Relaxed surfaces of Mn2VGe3 (Cmmm)

Miller indices refer to the conventional cell with roughly a = 5.1 Å, b = 8.9 Å, c = 4.2 Å. A slab's termination, or an adsorbate's site, needn't be the most stable one. Unless it was free, the lattice is the bulk crystal's, which may come from another functional.

A (001) slab (9 Ge, 6 Mn and 3 V atoms, net moment 9.7 μB), relaxed in r2SCAN with the first 6 atoms held:
18
Lattice="5.152 0 0 2.5554 4.4736 0 0 0 24.9523" pbc="T T F"
V 0 0 11.437
Mn 2.576 0 11.437
Mn 1.278 2.237 11.437
Ge 3.854 2.237 11.437
Ge 1.326 0.77 13.515
Ge 6.381 3.704 13.515
Ge 3.854 2.237 6.855
V 0 0 7.248
Mn 2.576 0 7.233
Mn 1.278 2.237 7.233
Ge 1.32 0.766 9.363
Ge 6.387 3.707 9.363
V 0 0 15.583
Mn 2.576 0 15.587
Mn 1.278 2.237 15.587
Ge 3.854 2.237 15.664
Ge 1.324 0.769 17.731
Ge 6.383 3.705 17.731

A (110) slab (9 Ge, 6 Mn and 3 V atoms, net moment 12 μB), relaxed in r2SCAN with the first 6 atoms held:
18
Lattice="4.1569 0 0 0 5.152 0 0 0 26.5139" pbc="T T F"
Ge 2.078 1.368 11.754
V 0 0.041 12.523
Mn 0 2.617 12.523
Ge 2.078 3.867 13.293
Ge 0 1.339 14.76
Mn 0 3.915 14.76
Ge 2.078 3.901 7.435
V 0 2.609 8.065
Mn 0 5.117 8.059
Ge 2.078 1.252 8.696
Mn 0 1.319 10.272
Ge 0 3.88 10.305
Ge 2.078 3.959 16.277
Mn 0 0.098 16.954
V 0 2.628 17.028
Ge 2.078 1.286 17.897
Ge 0 4.08 19.193
Mn 0 1.456 19.388

A (010) slab (9 Ge, 6 Mn and 3 V atoms, net moment 9.9 μB), relaxed in r2SCAN with the first 6 atoms held:
18
Lattice="4.1569 0 0 0 5.1726 0 0 0 26.3938" pbc="T T F"
Ge 2.078 2.586 11.736
Mn 0 1.293 12.43
Mn 0 3.879 12.43
Ge 2.078 0 13.124
V 0 0 14.658
Ge 0 2.586 14.658
Ge 2.078 0 7.415
Mn 0 1.248 7.998
Mn 0 3.925 7.998
Ge 2.078 2.586 8.585
V 0 2.586 10.163
Ge 0 0 10.273
Ge 2.078 0 16.238
Mn 0 1.306 16.838
Mn 0 3.866 16.838
Ge 2.078 2.586 17.664
Ge 0 0 18.97
V 0 2.586 19.083

A (041) slab (18 Ge, 12 Mn and 6 V atoms, net moment 24.3 μB), relaxed in r2SCAN:
36
Lattice="5.1726 0 0 2.5863 9.4326 0 0 0 25.1182" pbc="T T F"
Ge 5.173 1.747 7.331
V 5.173 4.209 7.592
Ge 2.586 4.317 7.658
Mn 3.886 8.971 7.704
Mn 6.459 8.971 7.704
Ge 5.173 6.744 7.826
Ge 2.586 7.346 9.185
V 5.173 0.495 9.625
Mn 3.898 5.247 9.596
Mn 6.447 5.247 9.596
Ge 2.586 0.587 9.687
Ge 5.173 3.048 9.904
Ge 2.586 3.739 11.171
Mn 1.289 1.622 11.613
Mn 3.884 1.622 11.613
V 2.586 6.292 11.559
Ge 5.173 6.28 11.561
Ge 2.586 8.868 11.954
Ge 2.586 0.098 13.165
Mn 3.884 7.343 13.505
Mn 6.461 7.343 13.505
V 2.586 2.673 13.559
Ge 5.173 2.685 13.557
Ge 2.586 5.227 13.947
Ge 5.173 5.917 15.215
Ge 2.586 8.378 15.431
Mn 1.274 3.718 15.523
Mn 3.898 3.718 15.523
V 5.173 8.471 15.493
Ge 2.586 1.619 15.933
Ge 5.173 2.222 17.292
Mn 3.872 9.426 17.415
Mn 6.473 9.426 17.415
Ge 2.586 4.649 17.46
V 5.173 4.756 17.526
Ge 5.173 7.218 17.787
